Relaxed surfaces of Hg2WO4 (P21/c)

Miller indices refer to the conventional cell with roughly a = 5.1 Å, b = 6.1 Å, c = 15.8 Å, beta = 94.1°. A slab's termination, or an adsorbate's site, needn't be the most stable one. Unless it was free, the lattice is the bulk crystal's, which may come from another functional.

A (010) slab (16 Hg, 32 O and 8 W atoms), relaxed in r2SCAN:
56
Lattice="5.1105 0 0 1.3657 15.703 0 0 0 25.1885" pbc="T T F"
O 5.075 0.84 7.274
O 3.964 14.859 7.271
O 5.237 6.663 7.47
O 3.811 9.045 7.479
Hg 1.035 2.592 8.065
Hg 2.896 13.111 8.076
W 3.835 -0.001 8.269
Hg 1.873 5.037 8.388
Hg 2.067 10.665 8.404
W 4.524 7.851 8.53
O 2.962 6.786 9.069
O 0.977 8.91 9.075
O 3.046 1.309 9.173
O 5.982 14.388 9.177
O 5.524 6.864 10.22
O 3.523 8.829 10.23
O 0.54 1.175 10.379
O 3.377 14.522 10.385
W 1.967 7.849 10.758
Hg 3.781 2.719 11.138
Hg 4.521 5.173 11.14
Hg 5.242 12.982 11.128
Hg 4.525 10.519 11.179
W 1.275 0 11.471
O 2.577 6.599 11.845
O 1.349 9.088 11.848
O 2.77 1.039 12.064
O 6.26 14.661 12.067
O 0.216 1.042 13.121
O 3.707 14.664 13.124
O 5.128 6.615 13.341
O 3.9 9.104 13.344
W 3.835 0 13.718
Hg 1.951 5.184 14.01
Hg 1.955 10.53 14.048
Hg 1.234 2.721 14.06
Hg 2.695 12.984 14.05
W 4.509 7.855 14.43
O 3.1 1.181 14.803
O 5.936 14.528 14.81
O 2.953 6.874 14.959
O 0.953 8.839 14.968
O 0.494 1.315 16.012
O 3.43 14.394 16.016
O 5.499 6.793 16.114
O 3.515 8.917 16.119
W 1.952 7.852 16.659
Hg 4.409 5.038 16.784
Hg 4.604 10.666 16.801
W 1.276 0.001 16.92
Hg 3.581 2.592 17.112
Hg 5.441 13.111 17.124
O 2.666 6.658 17.71
O 1.24 9.04 17.718
O 2.513 0.844 17.917
O 1.401 14.863 17.914

A (11-2) slab (32 Hg, 64 O and 16 W atoms), relaxed in r2SCAN:
112
Lattice="7.7241 0 0 1.8653 17.0492 0 0 0 29.3393" pbc="T T F"
O 5.996 0.258 7.772
O 6.931 8.791 7.767
O 4.033 1.961 8.547
O 4.961 10.485 8.545
O 1.349 2.407 8.826
O 2.277 10.927 8.828
O 3.016 8.377 9.119
O 3.951 16.905 9.117
W 5.795 1.09 9.262
W 6.725 9.619 9.258
O 6.412 2.807 9.375
Hg 0.703 4.319 9.393
O 7.342 11.335 9.374
Hg 1.644 12.844 9.388
W 2.641 1.514 9.635
Hg 4.113 6.676 9.594
W 3.572 10.035 9.635
Hg 5.05 15.204 9.593
Hg 8.322 6.812 9.688
Hg 9.267 15.337 9.682
Hg 5.101 4.396 9.956
Hg 6.032 12.924 9.959
O 7.101 0.257 10.26
O 8.029 8.783 10.258
O 4.435 0.405 10.386
O 5.365 8.929 10.383
O 3.248 3.07 10.822
O 4.179 11.594 10.82
O 2.011 1.214 11.475
O 2.943 9.738 11.476
O 0.709 3.599 11.892
O 1.641 12.124 11.892
O 5.823 4.055 12.345
O 6.754 12.578 12.345
Hg 1.872 8.27 12.461
Hg 2.807 16.794 12.461
W 2.62 2.897 12.646
W 3.553 11.422 12.645
O 6.609 1.421 12.718
Hg 5.826 8.37 12.674
O 7.543 9.945 12.719
Hg 6.759 16.893 12.677
W 7.107 3.099 13.1
O 3.024 4.568 13.128
W 8.04 11.625 13.1
O 3.957 13.093 13.127
O 3.877 1.92 13.398
Hg 4.808 6.071 13.363
O 4.81 10.445 13.396
Hg 5.739 14.596 13.363
Hg 1.021 6.224 13.652
Hg 1.953 14.75 13.654
O 1.263 2.326 13.867
O 2.196 10.852 13.867
O 7.569 4.664 14.369
O 8.501 13.189 14.368
O 6.421 2.798 14.971
O 7.355 11.322 14.971
O 5.004 5.136 15.472
O 5.935 13.659 15.473
Hg 5.246 1.238 15.687
Hg 6.178 9.762 15.685
O 2.389 5.542 15.941
O 3.322 14.066 15.943
Hg 1.458 1.391 15.977
Hg 2.392 9.916 15.976
O 3.242 2.895 16.211
W 6.883 4.363 16.239
O 4.175 11.418 16.212
W 7.815 12.886 16.239
O 7.381 6.041 16.622
O 8.312 14.566 16.621
W 3.646 4.565 16.694
Hg 1.372 7.618 16.662
W 4.578 13.089 16.695
Hg 2.305 16.142 16.666
Hg 5.324 7.717 16.878
Hg 6.26 16.241 16.879
O 0.443 3.407 16.994
O 1.377 11.933 16.994
O 5.557 3.863 17.447
O 6.49 12.387 17.448
O 4.255 6.248 17.864
O 5.189 14.773 17.864
O 3.018 4.392 18.517
O 3.953 12.917 18.519
O 1.831 7.057 18.954
O 2.766 15.582 18.956
O 6.889 7.205 19.08
O 7.827 15.728 19.081
Hg 1.165 3.066 19.383
Hg 2.1 11.588 19.381
Hg 5.668 0.65 19.651
Hg 2.153 0.786 19.746
W 3.625 5.948 19.705
Hg 6.588 9.174 19.657
Hg 3.082 9.307 19.746
W 4.559 14.476 19.704
Hg 5.563 3.143 19.947
O 7.578 4.655 19.965
Hg 6.488 11.667 19.951
O 8.513 13.176 19.965
W 8.195 6.372 20.078
W 9.131 14.892 20.081
O 4.18 7.606 20.223
O 5.116 16.135 20.221
O 4.917 5.055 20.514
O 5.854 13.584 20.511
O 2.234 5.501 20.792
O 3.17 14.026 20.794
O 7.994 7.204 21.568
O 8.925 15.72 21.572

A (011) slab (16 Hg, 32 O and 8 W atoms), relaxed in r2SCAN with the first 24 atoms held:
56
Lattice="5.1105 0 0 1.3657 16.7371 0 0 0 26.4673" pbc="T T F"
Hg 1.252 5.038 10.938
Hg 4.49 13.407 10.934
O 2.264 1.273 11.391
O 5.502 9.641 11.392
W 3.833 2.386 11.553
W 1.96 10.755 11.553
O 3.231 3.94 12.122
O 1.358 12.309 12.121
Hg 4.541 8.339 12.807
Hg 2.669 16.705 12.804
O 4.435 1.574 12.994
O 2.562 9.944 12.994
O 0.676 4.439 13.473
O 3.914 12.806 13.473
Hg 3.807 6.045 13.663
Hg 1.935 14.411 13.66
O 1.88 2.073 14.345
O 5.118 10.441 14.346
W 1.278 3.627 14.915
W 4.516 11.995 14.915
O 2.847 4.74 15.076
O 6.085 13.108 15.075
Hg 3.858 0.974 15.529
Hg 1.986 9.343 15.533
O 0.632 2.445 7.98
O 3.763 10.733 8.041
Hg 2.385 12.444 8.291
Hg 2.588 15.002 8.394
O 1.902 0.147 8.883
O 5.238 8.525 8.858
W 1.291 1.834 9.424
W 4.565 10 9.459
O 2.803 2.815 9.639
O 0.96 11.155 9.605
O 4.794 0.925 10.31
O 2.988 9.254 10.34
Hg 2.02 7.372 10.354
Hg 5.26 15.809 10.492
O 0.315 3.135 10.706
O 3.522 11.53 10.708
O 4.795 2.878 15.762
O 2.954 11.219 15.759
Hg 1.216 6.941 15.975
O 3.488 13.496 16.127
Hg 4.456 15.378 16.114
O 5.427 5.088 16.157
O 2.307 3.198 16.828
O 5.516 11.595 16.862
W 3.82 4.179 17.043
W 1.911 12.75 17.008
O 3.209 5.866 17.584
O 1.238 14.225 17.609
Hg 3.889 7.748 18.073
Hg 4.091 10.305 18.176
O 2.713 12.017 18.426
O 4.479 3.567 18.487

A (011) slab (32 Hg, 64 O and 16 W atoms), relaxed in r2SCAN:
112
Lattice="10.221 0 0 1.3657 16.7371 0 0 0 26.4673" pbc="T T F"
O 8.961 12.738 7.84
O 0.745 4.466 7.921
O 5.62 4.33 8.059
O 3.558 12.858 8.062
Hg 1.299 0.288 8.3
Hg 4.351 6.06 8.296
Hg 4.395 8.6 8.408
Hg 1.97 14.585 8.421
O 1.99 2.172 8.769
O 10.209 10.526 8.829
O 4.958 10.553 8.761
O 7.148 2.156 8.853
W 9.515 12.124 9.324
W 1.329 3.79 9.367
W 4.361 12.141 9.445
W 6.485 3.637 9.469
O 2.912 4.745 9.595
O 7.938 4.794 9.637
O 11.089 13.146 9.553
O 5.889 13.15 9.592
O 7.928 11.285 10.143
O 9.955 2.891 10.165
Hg 0.937 9.215 10.152
Hg 8.969 1.033 10.333
O 4.916 2.831 10.377
O 2.868 11.275 10.386
Hg 3.946 0.974 10.522
Hg 7.184 9.374 10.518
O 10.632 5.125 10.631
O 8.586 13.507 10.575
O 5.39 5.135 10.727
O 3.471 13.522 10.708
Hg 9.537 15.406 10.916
Hg 4.437 15.37 10.97
Hg 6.348 7.019 11.073
O 2.38 3.128 11.384
O 7.415 3.275 11.367
W 9.01 4.477 11.36
Hg 1.62 7.105 11.395
O 5.434 11.596 11.35
O 10.552 11.599 11.424
W 6.974 12.776 11.394
W 3.861 4.262 11.57
W 1.895 12.585 11.568
O 8.469 6.014 12.049
O 6.432 14.322 12.024
O 1.376 14.254 12.053
O 3.15 5.78 12.179
Hg 6.564 1.863 12.657
Hg 4.515 10.279 12.691
O 9.554 3.588 12.82
O 7.613 11.971 12.835
Hg 1.118 1.998 12.912
O 4.523 3.531 13.025
O 2.538 11.931 13.06
Hg 2.061 16.169 13.196
Hg 9.526 10.589 13.272
O 5.698 6.49 13.442
O 9.048 14.827 13.407
O 0.667 6.433 13.647
Hg 9.103 8.023 13.555
O 3.974 14.787 13.633
Hg 3.657 8.159 13.81
Hg 7.072 16.48 13.777
O 7.071 4.241 14.289
O 1.752 4.008 14.419
O 5.155 12.436 14.444
O 10.21 12.504 14.415
W 6.36 5.759 14.898
W 9.692 14.173 14.899
O 11.256 15.159 15.043
Hg 8.601 2.916 15.072
W 1.211 5.544 15.107
O 2.806 6.746 15.1
O 7.841 6.894 15.084
W 4.613 13.983 15.073
O 6.153 15.162 15.117
Hg 3.873 3.002 15.394
Hg 7.149 11.388 15.497
Hg 2.05 11.353 15.552
O 4.831 4.886 15.74
O 9.81 4.896 15.836
O 8.116 13.236 15.759
Hg 3.037 0.647 15.949
Hg 6.275 9.047 15.945
O 3 13.251 15.892
O 5.305 7.19 16.09
Hg 1.252 8.988 16.134
O 8.718 15.483 16.081
Hg 9.284 0.806 16.315
O 10.487 7.131 16.302
O 3.658 15.474 16.325
O 2.283 5.227 16.831
O 7.309 5.276 16.872
O 5.697 13.608 16.875
O 10.719 13.613 16.914
W 3.736 6.385 16.998
W 7.226 14.617 17.022
W 8.892 6.232 17.1
W 2.072 14.634 17.143
O 3.073 7.865 17.614
O 1.378 16.233 17.638
O 8.231 7.85 17.699
O 6.628 16.205 17.707
Hg 9.617 12.174 18.046
Hg 5.826 1.421 18.059
Hg 5.87 3.961 18.171
Hg 8.922 9.733 18.167
O 4.601 5.691 18.408
O 8.029 13.901 18.405
O 9.476 5.556 18.547
O 2.626 14.02 18.627
